Relaxed structures: V2CrTe6

In V2CrTe6, every V atom was replaced by Mn or Sn. Each began in the structure of V2CrTe6, and the atoms and the lattice relaxed within its symmetry.

V2CrTe6 (C2/m), spin-polarized, relaxed in rev-vdW-DF2 (VASP) (doubtful):
{"group": "C2/m", "cell": {"a": 14.268, "b": 3.628, "c": 9.08, "beta": 110.02}, "sites": [["Cr", "2a", 0, 0, 0], ["Te", "4i", 0.0084, 0, 0.3044], ["Te", "4i", 0.1426, 0.5, 0.0133], ["Te", "4i", 0.2063, 0.5, 0.6213], ["V", "4i", 0.1409, 0.5, 0.2935]]}

Sn2CrTe6 (C2/m), spin-polarized, relaxed in rev-vdW-DF2 (VASP):
{"group": "C2/m", "cell": {"a": 13.933, "b": 4.139, "c": 9.263, "beta": 95.05}, "sites": [["Cr", "2a", 0, 0, 0], ["Sn", "4i", 0.1667, 0.5, 0.3286], ["Te", "4i", 0.0089, 0, 0.2929], ["Te", "4i", 0.1307, 0.5, 0.0038], ["Te", "4i", 0.1752, 0.5, 0.6569]]}

Mn2CrTe6 (C2/m), held on the lattice of V2CrTe6, spin-polarized, relaxed in r2SCAN+rVV10 (VASP):
{"group": "C2/m", "cell": {"a": 14.369, "b": 3.718, "c": 9.148, "beta": 105.61}, "sites": [["Cr", "2a", 0, 0, 0], ["Mn", "4i", 0.1657, 0.5, 0.3315], ["Te", "4i", 0.0274, 0, 0.3033], ["Te", "4i", 0.1389, 0.5, 0.0283], ["Te", "4i", 0.1952, 0.5, 0.6378]]}

Mn2CrTe6 (C2/m), held on the lattice of V2CrTe6, spin-polarized, relaxed in rev-vdW-DF2 (VASP):
{"group": "C2/m", "cell": {"a": 14.267, "b": 3.628, "c": 9.081, "beta": 110.02}, "sites": [["Cr", "2a", 0, 0, 0], ["Mn", "4i", 0.1669, 0.5, 0.333], ["Te", "4i", 0.0272, 0, 0.3048], ["Te", "4i", 0.142, 0.5, 0.0309], ["Te", "4i", 0.1938, 0.5, 0.6359]]}
